Relaxed structures from a DFT study of a Si dangling bond (backed by three Si) near the interface of Si2N2O on Si(001)

They can include metastable forms and reference structures, such as a clean host or a free molecule. Learned potentials proposed many of the starting structures, and made any amorphous part.

A reaction's end (H9N50O25Si161, charge +1), relaxed in r2SCAN:
245
Lattice="11.5491 0 0 0 11.5491 0 -0.0578 0.2343 28.0609" pbc="T T T"
O 7.359 7.472 0.108
N 11.333 0.197 0.176
N 3.495 3.322 0.352
Si 9.485 3.936 0.733
Si 6.53 11.486 0.685
Si 1.41 0.318 0.918
Si 5.096 3.698 0.912
Si 5.889 7.626 0.874
Si 1.391 7.761 0.922
Si 9.687 0.116 1.022
Si 10.505 7.815 1.028
Si 2.074 4.019 1.138
Si 5.82 1.817 2.103
Si 9.614 5.879 2.097
Si 5.966 9.642 2.102
Si 1.914 9.8 2.057
Si 5.582 5.705 2.186
Si 9.531 2.087 2.264
Si 9.763 9.686 2.278
Si 1.674 2.088 2.418
Si 1.928 5.97 2.374
Si 3.911 9.76 3.392
Si 3.814 1.922 3.487
Si 7.634 5.822 3.457
Si 7.623 1.996 3.596
Si 11.477 5.784 3.605
Si 7.783 9.621 3.581
Si 0.105 9.754 3.632
Si 3.831 5.929 3.698
Si 11.367 2.047 3.752
Si 3.834 0.052 4.89
Si 3.837 3.883 4.875
Si 7.674 3.942 4.903
Si 7.682 7.708 4.924
Si 11.538 7.77 4.928
Si 3.871 7.897 4.922
Si 7.701 11.588 4.916
Si 11.516 0.083 5.024
Si 11.478 3.954 5.055
Si 1.933 0.078 6.302
Si 5.761 0.066 6.262
Si 1.931 3.9 6.275
Si 5.745 3.941 6.255
Si 9.543 3.939 6.343
Si 1.93 7.789 6.28
Si 5.77 7.806 6.31
Si 9.606 7.752 6.305
Si 9.58 11.599 6.341
Si 5.765 2.014 7.615
Si 1.944 5.83 7.617
Si 5.738 5.844 7.644
Si 1.926 2.002 7.657
Si 9.584 1.999 7.671
Si 9.59 5.843 7.696
Si 1.903 9.703 7.661
Si 5.765 9.729 7.67
Si 9.579 9.679 7.69
Si -0.016 2.003 9
Si 3.851 2.027 8.998
Si 7.66 2.009 9.019
Si 0.015 5.803 8.986
Si 3.826 5.82 9.019
Si 7.653 5.836 9.033
Si -0.016 9.694 9.024
Si 3.833 9.719 9.026
Si 7.661 9.724 9.06
Si 0.009 7.724 10.324
Si 3.829 7.757 10.336
Si -0.014 0.096 10.366
Si 3.84 0.13 10.37
Si 7.664 0.121 10.411
Si -0.001 3.901 10.401
Si 3.822 3.907 10.421
Si 7.666 3.904 10.417
Si 7.647 7.766 10.362
Si 9.618 7.729 11.638
Si 9.618 0.108 11.729
Si 1.916 0.167 11.724
Si 5.724 7.726 11.712
Si 1.921 7.76 11.697
Si 5.731 0.13 11.776
Si 1.898 3.9 11.817
Si 5.739 3.883 11.794
Si 9.617 3.895 11.765
Si 9.629 9.656 12.947
Si 1.91 9.745 12.954
Si 5.699 9.678 12.988
Si 5.752 5.816 13.118
Si 1.926 5.873 13.116
Si 9.579 5.861 13.06
Si 9.662 1.983 13.179
Si 1.893 1.998 13.263
Si 5.725 2.013 13.257
Si 7.673 9.541 14.204
Si 3.777 9.7 14.339
Si 0.004 9.827 14.279
Si 11.497 5.992 14.39
Si 7.739 1.94 14.528
Si 3.856 5.801 14.509
Si 7.683 5.775 14.472
Si -0.028 2.041 14.692
Si 3.793 1.988 14.708
Si 7.665 11.368 15.59
Si 7.603 7.748 15.732
Si 3.782 7.804 15.717
Si -0.015 7.998 15.665
Si 0.004 4.189 15.85
Si 7.827 3.887 15.906
Si 3.803 11.445 15.908
Si 11.442 11.495 15.94
Si 3.811 4.004 16.085
Si 9.563 8.22 16.904
Si 5.852 10.691 16.89
Si 1.861 7.868 17.078
Si 5.653 8.176 17.059
Si 5.9 3.67 17.222
Si 9.37 11.121 17.163
Si 9.743 4.416 17.325
Si 1.803 4.645 17.323
Si 1.832 11.107 17.25
O 9.288 1.009 18.003
N 1.692 6.305 18.029
N 1.915 9.448 17.978
N 9.106 9.59 18.05
N 6.087 2.193 18.265
H 10.084 3.35 18.293
O 5.319 7.27 18.434
O 1.497 3.51 18.493
Si 9.771 6.58 18.46
N 1.934 0.659 18.603
N 6.308 4.693 18.624
Si 6.16 0.494 18.717
N 8.261 7.153 19.091
Si 1.732 2.205 19.411
Si 5.502 5.976 19.418
Si 8.848 1.46 19.483
Si 6.639 3.265 19.505
Si 8.298 8.85 19.464
N 11.022 7.052 19.646
N 4.86 11.212 19.598
Si 3.32 0.345 19.703
Si 1.115 6.557 19.676
Si 1.663 9.459 19.678
N 7.5 0.477 19.879
H 7.916 6.673 19.917
O 6.815 9.385 19.927
N 3.373 2.05 19.968
N 8.239 3.017 19.973
N 4.108 5.136 20
O 0.085 9.669 20.022
N 2.103 7.913 20.34
O 10.116 1.165 20.452
N 2.531 10.629 20.608
Si 4.118 3.412 20.663
Si 10.852 8.415 20.709
Si 5.507 10.008 20.736
O 5.711 3.12 20.85
N 1.335 5.315 20.782
O 6.272 6.468 20.83
N 0.808 2.489 20.933
N 9.231 8.799 20.934
Si 2.996 5.47 21.241
N 4.724 8.587 21.432
Si 7.483 0.341 21.592
Si 10.845 2.08 21.576
Si 8.428 3.272 21.683
O 10.04 3.504 21.788
Si 1.337 3.903 21.777
Si 3.072 8.124 21.802
N 3.054 3.875 21.881
N 6.016 11.134 21.985
H 7.686 4.44 22.135
Si 5.901 7.446 22.097
O -0.022 8.227 22.185
Si 2.42 10.769 22.278
N 8.691 10.976 22.366
N 8.036 1.773 22.497
N 3.044 6.578 22.52
Si 8.67 9.29 22.46
N 7.152 8.488 22.735
O 1.061 11.407 22.831
O 3.599 11.712 22.769
N 2.586 9.248 22.988
Si 5.131 0.32 23.221
N 10.752 1.433 23.205
Si 9.149 0.73 23.395
N 5.159 2.032 23.385
H 6.029 2.547 23.385
N 0.795 4.252 23.433
N 5.373 6.38 23.46
H 6.713 8.915 23.552
Si 11.11 8.085 23.739
Si 0.805 1.078 23.861
O 7.945 6.09 23.858
N 10.542 6.511 23.926
N 9.72 9.118 23.914
N 2.183 2.111 23.973
Si 3.766 5.969 23.988
Si 3.863 2.602 24.299
Si 11.316 5.108 24.413
N 3.479 4.309 24.454
Si 6.522 5.965 24.599
Si 2.213 9.367 24.642
Si 1.872 3.67 24.672
Si 9.211 5.973 24.808
N 5.446 11.352 24.817
N 0.865 8.25 24.871
H 1.826 10.715 24.938
N 8.605 11.59 24.945
N 9.86 4.378 25.009
H 5.216 10.415 25.127
O 6.561 4.463 25.208
Si 9.117 10.005 25.227
O 0.507 0.652 25.418
N 3.203 6.795 25.402
O 3.469 9.303 25.742
O 6.424 7.093 25.781
N 0.677 5.535 25.864
Si 1.512 6.991 25.875
N 4.116 2.062 25.967
Si 5.417 0.972 26.071
N 6.863 1.961 26.15
O 8.042 9.2 26.126
O 8.932 6.726 26.228
N 1.598 3.217 26.34
O 10.39 10.451 26.326
Si 8.255 1.005 26.4
N 9.784 1.794 26.357
Si 9.741 3.501 26.454
Si 11.002 0.627 26.585
Si 6.863 3.636 26.594
Si 7.678 7.691 26.61
Si 3.558 7.946 26.65
H 10.646 9.823 27.029
Si 2.931 2.426 27.143
Si 0.794 4.43 27.259
N 8.349 3.921 27.373
N 1.991 7.68 27.392
O 5.45 11.655 27.46
O 5.753 4.243 27.556
N 10.773 4.031 27.699
O 4.722 8.021 27.731
H 10.063 8.224 27.655
O 2.392 0.999 27.777
N 8.149 0.288 28.013

A reaction's end (H9N50O25Si161, charge +1), relaxed in r2SCAN:
245
Lattice="11.5491 0 0 0 11.5491 0 -0.0578 0.2343 28.0609" pbc="T T T"
O 7.371 7.504 0.106
N 11.321 0.221 0.165
N 3.501 3.331 0.348
Si 9.49 3.881 0.707
Si 6.531 11.488 0.67
Si 1.379 0.343 0.886
Si 5.101 3.698 0.909
Si 5.899 7.636 0.871
Si 1.469 7.768 0.931
Si 9.697 0.117 0.969
Si 2.077 4.016 1.131
Si 10.598 7.781 1.271
Si 1.918 9.83 2.048
Si 5.812 1.812 2.098
Si 9.59 5.813 2.107
Si 5.958 9.651 2.097
Si 5.585 5.707 2.177
Si 9.518 2.06 2.265
Si 9.739 9.721 2.29
Si 1.674 2.087 2.412
Si 1.949 5.96 2.376
Si 3.909 9.764 3.392
Si 3.81 1.918 3.483
Si 7.616 5.813 3.469
Si 7.612 1.988 3.594
Si 11.49 5.791 3.603
Si 7.761 9.618 3.59
Si 0.111 9.753 3.627
Si 11.363 2.048 3.74
Si 3.846 5.927 3.704
Si 3.83 0.053 4.891
Si 3.836 3.877 4.873
Si 7.666 3.93 4.908
Si 7.679 7.704 4.929
Si -0.011 7.775 4.934
Si 3.871 7.899 4.922
Si 7.694 11.588 4.922
Si 11.509 0.088 5.021
Si 11.469 3.949 5.053
Si 1.927 0.074 6.299
Si 5.754 0.063 6.267
Si 1.928 3.902 6.27
Si 5.739 3.937 6.261
Si 9.538 3.94 6.344
Si 1.933 7.788 6.282
Si 5.766 7.804 6.314
Si 9.603 7.751 6.307
Si 9.575 11.597 6.341
Si 5.761 2.011 7.619
Si 1.94 5.828 7.618
Si 5.734 5.842 7.646
Si 1.918 2.002 7.652
Si 9.582 1.998 7.671
Si 9.587 5.842 7.698
Si 1.899 9.703 7.662
Si 5.762 9.727 7.674
Si 9.577 9.679 7.692
Si -0.019 2.003 9.001
Si 3.844 2.026 8.997
Si 7.658 2.009 9.02
Si 0.012 5.802 8.988
Si 3.823 5.818 9.021
Si 7.649 5.836 9.035
Si -0.018 9.693 9.026
Si 3.829 9.717 9.027
Si 7.658 9.723 9.062
Si 0.006 7.723 10.326
Si 3.825 7.756 10.338
Si -0.017 0.096 10.367
Si 3.836 0.13 10.37
Si 7.662 0.121 10.413
Si -0.004 3.901 10.403
Si 3.818 3.905 10.422
Si 7.664 3.904 10.419
Si 7.645 7.766 10.365
Si 9.615 7.729 11.64
Si 9.616 0.108 11.731
Si 1.913 0.166 11.727
Si 5.721 7.726 11.714
Si 1.918 7.76 11.699
Si 5.728 0.131 11.776
Si 1.895 3.9 11.82
Si 5.736 3.882 11.796
Si 9.614 3.895 11.768
Si 9.627 9.656 12.949
Si 1.907 9.744 12.956
Si 5.697 9.679 12.989
Si 5.75 5.816 13.12
Si 1.924 5.873 13.118
Si 9.577 5.861 13.062
Si 9.659 1.983 13.181
Si 1.891 1.998 13.265
Si 5.723 2.012 13.259
Si 7.67 9.543 14.206
Si 3.774 9.701 14.34
Si 0.002 9.827 14.28
Si 11.495 5.992 14.391
Si 7.737 1.94 14.53
Si 3.853 5.802 14.512
Si 7.68 5.777 14.474
Si -0.03 2.041 14.694
Si 3.791 1.988 14.71
Si 7.663 11.368 15.593
Si 3.781 7.806 15.72
Si 7.601 7.75 15.735
Si -0.017 7.998 15.666
Si 7.825 3.889 15.907
Si 0.003 4.19 15.85
Si 3.799 11.445 15.91
Si 11.44 11.496 15.941
Si 3.808 4.005 16.088
Si 9.562 8.222 16.906
Si 5.849 10.694 16.892
Si 1.858 7.869 17.079
Si 5.653 8.179 17.063
Si 5.898 3.673 17.225
Si 9.369 11.122 17.166
Si 9.742 4.417 17.325
Si 1.801 4.646 17.326
Si 1.828 11.109 17.254
O 9.291 1.013 17.999
N 1.692 6.306 18.027
N 1.908 9.449 17.977
N 9.108 9.591 18.052
N 6.087 2.198 18.263
H 10.085 3.348 18.288
O 5.319 7.273 18.435
O 1.493 3.512 18.495
Si 9.773 6.58 18.461
N 1.933 0.664 18.601
N 6.308 4.697 18.623
Si 6.159 0.499 18.719
N 8.263 7.153 19.089
Si 1.729 2.208 19.416
Si 5.503 5.98 19.421
Si 8.852 1.466 19.481
Si 6.643 3.269 19.505
Si 8.303 8.848 19.472
N 11.023 7.048 19.643
N 4.861 11.215 19.599
Si 3.32 0.347 19.704
Si 1.117 6.558 19.677
Si 1.659 9.457 19.68
N 7.502 0.482 19.87
H 7.919 6.672 19.915
O 6.819 9.387 19.925
N 3.374 2.054 19.964
N 8.243 3.024 19.968
N 4.108 5.14 19.999
O 0.082 9.66 20.029
N 2.109 7.912 20.338
O 10.123 1.172 20.445
N 2.525 10.631 20.601
Si 4.118 3.415 20.661
Si 10.851 8.404 20.717
Si 5.513 10.01 20.737
O 5.711 3.124 20.847
N 1.337 5.318 20.785
O 6.275 6.471 20.832
N 0.809 2.491 20.939
N 9.23 8.786 20.942
Si 2.998 5.474 21.242
N 4.73 8.588 21.431
Si 7.492 0.339 21.583
Si 10.846 2.073 21.586
Si 8.433 3.273 21.682
O 10.046 3.501 21.792
Si 1.338 3.907 21.78
Si 3.078 8.128 21.802
N 3.055 3.878 21.877
N 6.027 11.131 21.983
H 7.695 4.444 22.135
Si 5.911 7.452 22.101
O -0.018 8.2 22.187
Si 2.42 10.777 22.272
N 8.71 10.98 22.337
N 8.036 1.775 22.486
N 3.052 6.582 22.52
Si 8.683 9.296 22.473
N 7.164 8.486 22.743
O 3.607 11.728 22.727
O 1.066 11.408 22.839
N 2.595 9.258 22.983
Si 5.132 0.317 23.211
N 10.751 1.426 23.212
Si 9.136 0.723 23.396
N 5.173 2.027 23.382
H 6.047 2.534 23.389
N 0.805 4.268 23.443
N 5.383 6.381 23.464
H 6.743 8.887 23.583
Si 11.109 8.09 23.745
Si 0.805 1.072 23.881
O 7.954 6.094 23.898
N 9.734 9.132 23.915
N 2.194 2.109 23.96
Si 3.774 5.965 23.985
N 10.54 6.516 23.954
Si 3.876 2.599 24.291
N 3.494 4.306 24.44
Si 11.321 5.113 24.43
Si 6.521 5.953 24.607
Si 2.215 9.371 24.637
Si 1.89 3.661 24.654
Si 9.221 5.968 24.846
N 5.406 11.345 24.81
N 0.885 8.239 24.858
N 8.524 11.575 24.901
N 9.871 4.371 25.027
H 1.832 10.715 24.951
H 5.199 10.402 25.115
O 6.557 4.449 25.209
Si 9.185 10.039 25.264
O 0.544 0.68 25.442
N 3.21 6.774 25.414
O 3.483 9.29 25.727
O 6.413 7.072 25.8
N 0.646 5.563 25.9
Si 1.517 6.993 25.873
N 4.122 2.068 25.964
Si 5.408 0.961 26.064
N 6.853 1.946 26.149
O 8.053 9.195 26.099
N 9.787 1.737 26.329
N 1.621 3.247 26.327
O 8.938 6.735 26.272
O 10.376 10.466 26.316
Si 8.249 0.98 26.363
Si 9.76 3.433 26.439
Si 10.964 0.467 26.54
Si 6.867 3.614 26.589
Si 7.663 7.712 26.595
Si 3.57 7.941 26.64
Si 2.935 2.436 27.131
Si 0.792 4.426 27.254
N 8.364 3.881 27.359
N 2 7.689 27.392
H 10.123 7.921 27.517
O 5.44 11.646 27.457
O 5.779 4.241 27.567
H 10.177 8.705 27.633
N 10.785 3.974 27.698
O 4.723 8.022 27.736
O 2.394 1.018 27.777
N 8.138 0.283 28.003

A reaction's end (H9N50O25Si161, charge +1), relaxed in r2SCAN:
245
Lattice="11.5491 0 0 0 11.5491 0 -0.0578 0.2343 28.0609" pbc="T T T"
O 7.358 7.509 0.132
N 11.322 0.224 0.168
N 3.501 3.342 0.353
Si 9.492 3.876 0.739
Si 6.529 11.485 0.676
Si 1.38 0.339 0.89
Si 5.103 3.703 0.91
Si 5.867 7.64 0.903
Si 1.4 7.774 0.932
Si 9.696 0.083 0.981
Si 10.518 7.779 1.036
Si 2.078 4.017 1.154
Si 1.902 9.82 2.047
Si 5.816 1.814 2.099
Si 9.628 5.838 2.099
Si 5.949 9.656 2.114
Si 5.585 5.701 2.191
Si 9.748 9.664 2.249
Si 9.522 2.036 2.263
Si 1.674 2.079 2.419
Si 1.934 5.974 2.377
Si 3.892 9.76 3.395
Si 3.811 1.915 3.486
Si 7.642 5.809 3.455
Si 7.618 1.984 3.596
Si 11.486 5.768 3.611
Si 7.78 9.609 3.575
Si 0.089 9.74 3.615
Si 11.362 2.036 3.747
Si 3.833 5.923 3.704
Si 3.829 0.048 4.893
Si 3.836 3.874 4.876
Si 7.67 3.931 4.902
Si 7.681 7.699 4.92
Si 11.534 7.762 4.923
Si 3.868 7.894 4.923
Si 7.696 11.576 4.914
Si 11.506 0.068 5.014
Si 11.476 3.939 5.057
Si 1.922 0.068 6.297
Si 5.757 0.056 6.262
Si 1.93 3.889 6.276
Si 5.744 3.933 6.256
Si 9.54 3.933 6.343
Si 9.604 7.746 6.303
Si 1.925 7.781 6.278
Si 5.768 7.799 6.308
Si 9.575 11.592 6.339
Si 5.763 2.005 7.614
Si 1.939 5.823 7.616
Si 5.735 5.838 7.643
Si 1.92 1.992 7.655
Si 9.58 1.992 7.67
Si 9.586 5.837 7.695
Si 1.899 9.696 7.659
Si 5.763 9.721 7.67
Si 9.575 9.673 7.689
Si 3.847 2.019 8.995
Si 7.657 2.004 9.019
Si 11.529 1.998 9
Si 0.011 5.798 8.985
Si 3.822 5.815 9.018
Si 7.649 5.832 9.032
Si -0.019 9.689 9.023
Si 3.829 9.712 9.024
Si 7.658 9.719 9.06
Si 0.005 7.72 10.324
Si 3.825 7.752 10.335
Si -0.017 0.092 10.366
Si 3.837 0.124 10.369
Si 7.661 0.117 10.412
Si -0.005 3.897 10.401
Si 3.818 3.901 10.418
Si 7.662 3.901 10.416
Si 7.644 7.762 10.363
Si 9.614 7.727 11.638
Si 9.615 0.105 11.73
Si 1.914 0.163 11.724
Si 5.72 7.724 11.712
Si 1.917 7.758 11.696
Si 5.728 0.127 11.775
Si 1.895 3.897 11.817
Si 5.734 3.88 11.794
Si 9.613 3.893 11.765
Si 9.626 9.654 12.948
Si 1.907 9.742 12.954
Si 5.696 9.676 12.989
Si 5.748 5.814 13.118
Si 1.923 5.871 13.116
Si 9.576 5.859 13.06
Si 9.658 1.981 13.179
Si 1.891 1.996 13.262
Si 5.722 2.01 13.257
Si 7.669 9.542 14.206
Si 3.773 9.7 14.34
Si 0.001 9.826 14.279
Si 11.494 5.99 14.39
Si 7.735 1.939 14.529
Si 3.852 5.802 14.511
Si 7.679 5.776 14.472
Si -0.031 2.04 14.691
Si 3.79 1.988 14.708
Si 7.662 11.368 15.593
Si 7.599 7.75 15.733
Si 3.779 7.805 15.72
Si -0.019 7.997 15.665
Si 0.003 4.188 15.849
Si 7.823 3.888 15.905
Si 3.798 11.447 15.909
Si 11.438 11.495 15.939
Si 3.807 4.005 16.088
Si 9.559 8.221 16.904
Si 5.847 10.695 16.892
Si 1.856 7.871 17.077
Si 5.651 8.181 17.063
Si 5.898 3.678 17.224
Si 9.369 11.121 17.166
Si 9.74 4.415 17.321
Si 1.799 4.646 17.325
Si 1.826 11.113 17.252
O 9.294 1.012 18.002
N 1.691 6.307 18.029
N 1.905 9.452 17.978
N 9.106 9.589 18.055
N 6.087 2.202 18.266
H 10.081 3.351 18.29
O 5.32 7.28 18.442
O 1.49 3.519 18.502
Si 9.767 6.578 18.455
N 1.932 0.67 18.602
N 6.309 4.702 18.627
Si 6.159 0.502 18.718
N 8.259 7.15 19.092
Si 1.729 2.213 19.418
Si 5.504 5.986 19.422
Si 8.854 1.468 19.48
Si 6.642 3.272 19.506
Si 8.298 8.846 19.469
N 11.019 7.047 19.64
N 4.86 11.222 19.604
Si 3.318 0.351 19.704
Si 1.114 6.559 19.674
Si 1.655 9.461 19.678
N 7.503 0.485 19.872
H 7.922 6.669 19.921
O 6.816 9.388 19.925
N 3.372 2.058 19.97
N 8.243 3.026 19.971
N 4.108 5.146 19.999
O 0.078 9.663 20.033
N 2.105 7.915 20.337
O 10.124 1.18 20.449
N 2.52 10.635 20.601
Si 4.118 3.421 20.661
Si 10.846 8.403 20.71
Si 5.512 10.016 20.736
N 1.333 5.324 20.79
O 6.268 6.475 20.844
N 0.811 2.498 20.949
O 5.712 3.132 20.85
N 9.225 8.781 20.943
Si 2.997 5.481 21.24
N 4.723 8.599 21.436
Si 7.496 0.34 21.583
Si 10.848 2.078 21.592
Si 8.435 3.27 21.68
O 10.046 3.506 21.801
Si 1.341 3.915 21.784
Si 3.07 8.134 21.801
N 3.057 3.887 21.878
N 6.034 11.13 21.987
H 7.698 4.442 22.139
Si 5.902 7.466 22.102
O -0.022 8.19 22.18
Si 2.417 10.78 22.271
N 8.718 10.982 22.336
N 8.037 1.776 22.489
N 3.048 6.587 22.521
Si 8.68 9.299 22.471
N 7.153 8.503 22.744
O 3.612 11.72 22.729
O 1.068 11.415 22.846
N 2.581 9.261 22.982
Si 5.135 0.312 23.215
N 10.754 1.431 23.218
Si 9.138 0.726 23.4
N 5.186 2.022 23.382
H 6.063 2.523 23.375
N 0.827 4.286 23.465
N 5.368 6.4 23.477
H 6.703 8.968 23.535
Si 11.112 8.091 23.736
Si 0.811 1.079 23.888
O 7.923 6.127 23.878
N 10.547 6.501 23.941
N 9.733 9.119 23.912
N 2.212 2.108 23.955
Si 3.758 5.972 23.99
Si 3.896 2.597 24.295
N 3.515 4.304 24.436
Si 11.357 5.12 24.468
Si 6.497 5.947 24.608
Si 2.204 9.368 24.637
Si 1.916 3.649 24.65
Si 9.219 5.881 24.717
N 5.398 11.34 24.818
N 0.879 8.229 24.852
N 8.517 11.569 24.898
N 9.881 4.348 25.016
H 1.805 10.704 24.967
H 5.133 10.412 25.127
O 6.589 4.451 25.207
Si 9.217 10.051 25.258
N 3.194 6.766 25.426
O 0.564 0.72 25.455
O 3.484 9.281 25.711
O 6.45 7.058 25.81
Si 1.507 7.01 25.902
N 4.125 2.075 25.969
N 0.59 5.608 25.958
Si 5.406 0.959 26.072
N 6.854 1.942 26.148
O 8.084 9.193 26.095
N 9.784 1.732 26.324
N 1.633 3.285 26.323
O 8.919 6.691 26.255
O 10.412 10.483 26.279
Si 8.248 0.969 26.37
Si 10.978 0.475 26.546
Si 9.755 3.418 26.454
Si 6.869 3.605 26.599
Si 7.608 7.78 26.634
Si 3.56 7.945 26.65
H 9.694 6.802 26.857
Si 2.937 2.451 27.139
Si 0.792 4.433 27.281
N 8.364 3.892 27.359
N 2.005 7.708 27.404
O 5.436 11.642 27.461
O 5.77 4.243 27.554
H 10.096 8.138 27.647
N 10.778 3.978 27.697
O 4.748 8.026 27.711
O 2.383 1.035 27.771
N 8.135 0.272 27.999

A reaction's end (H9N50O25Si161, charge +1), relaxed in r2SCAN:
245
Lattice="11.5491 0 0 0 11.5491 0 -0.0578 0.2343 28.0609" pbc="T T T"
O 7.371 7.503 0.106
N 11.321 0.221 0.166
N 3.5 3.331 0.348
Si 9.489 3.883 0.707
Si 6.531 11.489 0.67
Si 1.379 0.343 0.886
Si 5.1 3.698 0.909
Si 5.899 7.636 0.871
Si 1.469 7.769 0.931
Si 9.696 0.118 0.969
Si 2.077 4.016 1.131
Si 10.597 7.782 1.271
Si 1.918 9.831 2.048
Si 5.811 1.813 2.098
Si 9.59 5.814 2.107
Si 5.958 9.651 2.097
Si 5.584 5.708 2.177
Si 9.518 2.061 2.264
Si 9.739 9.722 2.29
Si 1.674 2.088 2.412
Si 1.948 5.961 2.376
Si 3.909 9.764 3.393
Si 3.81 1.919 3.483
Si 7.616 5.814 3.469
Si 7.612 1.989 3.594
Si 11.489 5.792 3.602
Si 7.76 9.618 3.59
Si 0.111 9.753 3.627
Si 11.363 2.048 3.74
Si 3.845 5.928 3.704
Si 3.83 0.054 4.891
Si 3.836 3.878 4.873
Si 7.666 3.93 4.908
Si 7.679 7.704 4.929
Si -0.011 7.776 4.934
Si 3.871 7.9 4.922
Si 7.694 11.588 4.922
Si 11.509 0.088 5.021
Si 11.469 3.95 5.053
Si 1.927 0.075 6.299
Si 5.754 0.064 6.267
Si 1.928 3.902 6.27
Si 5.739 3.937 6.26
Si 9.538 3.941 6.344
Si 1.933 7.788 6.282
Si 5.766 7.805 6.314
Si 9.603 7.752 6.307
Si 9.575 11.598 6.341
Si 5.761 2.011 7.619
Si 1.94 5.829 7.618
Si 5.734 5.842 7.646
Si 1.918 2.003 7.652
Si 9.582 1.999 7.671
Si 9.587 5.843 7.698
Si 1.899 9.704 7.662
Si 5.762 9.728 7.674
Si 9.577 9.68 7.692
Si -0.019 2.004 9.001
Si 3.844 2.027 8.997
Si 7.658 2.01 9.02
Si 0.012 5.803 8.988
Si 3.822 5.819 9.021
Si 7.649 5.837 9.035
Si -0.018 9.693 9.026
Si 3.829 9.718 9.027
Si 7.659 9.724 9.062
Si 0.006 7.724 10.326
Si 3.825 7.756 10.338
Si -0.017 0.097 10.367
Si 3.836 0.13 10.37
Si 7.662 0.122 10.413
Si -0.004 3.902 10.403
Si 3.817 3.906 10.422
Si 7.664 3.905 10.419
Si 7.645 7.767 10.365
Si 9.615 7.73 11.64
Si 9.616 0.109 11.731
Si 1.914 0.167 11.726
Si 5.721 7.727 11.714
Si 1.918 7.761 11.699
Si 5.728 0.131 11.776
Si 1.895 3.9 11.82
Si 5.735 3.883 11.796
Si 9.614 3.896 11.768
Si 9.627 9.657 12.949
Si 1.907 9.745 12.956
Si 5.697 9.679 12.989
Si 5.749 5.816 13.12
Si 1.923 5.873 13.119
Si 9.577 5.861 13.062
Si 9.659 1.984 13.181
Si 1.891 1.999 13.265
Si 5.723 2.013 13.259
Si 7.67 9.543 14.206
Si 3.774 9.701 14.34
Si 0.002 9.828 14.28
Si 11.494 5.992 14.392
Si 7.736 1.941 14.531
Si 3.853 5.803 14.512
Si 7.68 5.777 14.473
Si -0.031 2.042 14.694
Si 3.791 1.989 14.71
Si 7.663 11.369 15.593
Si 3.78 7.806 15.72
Si 7.601 7.751 15.735
Si -0.017 7.999 15.666
Si 7.825 3.889 15.907
Si 0.002 4.19 15.851
Si 3.799 11.445 15.91
Si 11.439 11.496 15.941
Si 3.808 4.005 16.088
Si 9.562 8.222 16.907
Si 5.848 10.693 16.892
Si 1.858 7.869 17.079
Si 5.653 8.18 17.063
Si 5.898 3.674 17.224
Si 9.369 11.121 17.167
Si 9.741 4.417 17.325
Si 1.8 4.646 17.326
Si 1.828 11.109 17.254
O 9.29 1.013 17.999
N 1.691 6.306 18.027
N 1.907 9.449 17.977
N 9.107 9.591 18.052
N 6.086 2.198 18.262
H 10.084 3.349 18.288
O 5.319 7.274 18.435
O 1.493 3.512 18.495
Si 9.772 6.581 18.461
N 1.932 0.664 18.601
N 6.308 4.697 18.623
Si 6.158 0.499 18.718
N 8.262 7.153 19.09
Si 1.729 2.208 19.416
Si 5.503 5.98 19.421
Si 8.851 1.466 19.481
Si 6.642 3.269 19.505
Si 8.302 8.848 19.473
N 11.022 7.048 19.644
N 4.86 11.215 19.599
Si 3.319 0.347 19.704
Si 1.116 6.558 19.677
Si 1.658 9.457 19.68
N 7.501 0.483 19.87
H 7.919 6.672 19.916
O 6.819 9.387 19.925
N 3.373 2.054 19.964
N 8.242 3.024 19.968
N 4.108 5.14 19.999
O 0.081 9.66 20.03
N 2.108 7.912 20.338
O 10.122 1.172 20.445
N 2.524 10.631 20.601
Si 4.117 3.415 20.661
Si 10.85 8.404 20.717
Si 5.512 10.009 20.737
O 5.71 3.124 20.847
N 1.336 5.318 20.785
O 6.274 6.471 20.832
N 0.808 2.491 20.939
N 9.23 8.787 20.942
Si 2.997 5.474 21.242
N 4.729 8.588 21.431
Si 7.49 0.339 21.583
Si 10.845 2.073 21.586
Si 8.432 3.273 21.682
O 10.045 3.501 21.792
Si 1.337 3.907 21.78
Si 3.077 8.128 21.802
N 3.054 3.878 21.877
N 6.026 11.132 21.983
H 7.694 4.444 22.135
Si 5.91 7.452 22.101
O -0.019 8.2 22.187
Si 2.419 10.776 22.272
N 8.709 10.98 22.337
N 8.034 1.775 22.486
N 3.051 6.581 22.52
Si 8.682 9.296 22.474
N 7.162 8.486 22.743
O 3.606 11.726 22.729
O 1.065 11.408 22.839
N 2.594 9.257 22.983
Si 5.131 0.317 23.211
N 10.75 1.426 23.212
Si 9.135 0.723 23.396
N 5.171 2.028 23.381
H 6.046 2.535 23.389
N 0.804 4.268 23.443
N 5.382 6.381 23.463
H 6.74 8.889 23.581
Si 11.108 8.09 23.745
Si 0.803 1.072 23.881
O 7.953 6.094 23.897
N 9.733 9.132 23.915
N 2.193 2.109 23.96
Si 3.773 5.965 23.985
N 10.539 6.516 23.954
Si 3.874 2.598 24.291
N 3.493 4.305 24.44
Si 11.32 5.113 24.43
Si 6.52 5.953 24.607
Si 2.213 9.37 24.637
Si 1.889 3.661 24.654
Si 9.22 5.968 24.845
N 5.407 11.345 24.811
N 0.884 8.239 24.858
N 8.524 11.575 24.902
N 9.87 4.371 25.027
H 1.831 10.715 24.951
H 5.198 10.403 25.116
O 6.556 4.449 25.209
Si 9.184 10.039 25.264
O 0.543 0.68 25.441
N 3.209 6.774 25.414
O 3.482 9.29 25.726
O 6.413 7.073 25.799
N 0.645 5.563 25.901
Si 1.517 6.993 25.874
N 4.121 2.068 25.963
Si 5.407 0.962 26.064
N 6.852 1.946 26.149
O 8.052 9.195 26.1
N 9.787 1.737 26.33
N 1.62 3.247 26.327
O 8.937 6.735 26.271
O 10.375 10.466 26.317
Si 8.248 0.98 26.364
Si 9.759 3.433 26.439
Si 10.963 0.467 26.54
Si 6.867 3.614 26.589
Si 7.662 7.712 26.594
Si 3.57 7.941 26.639
Si 2.935 2.436 27.131
Si 0.791 4.427 27.254
N 8.363 3.881 27.359
N 1.999 7.69 27.392
H 10.126 7.916 27.519
O 5.44 11.646 27.457
O 5.778 4.243 27.567
H 10.181 8.7 27.631
N 10.784 3.975 27.698
O 4.723 8.022 27.735
O 2.393 1.018 27.777
N 8.138 0.283 28.003
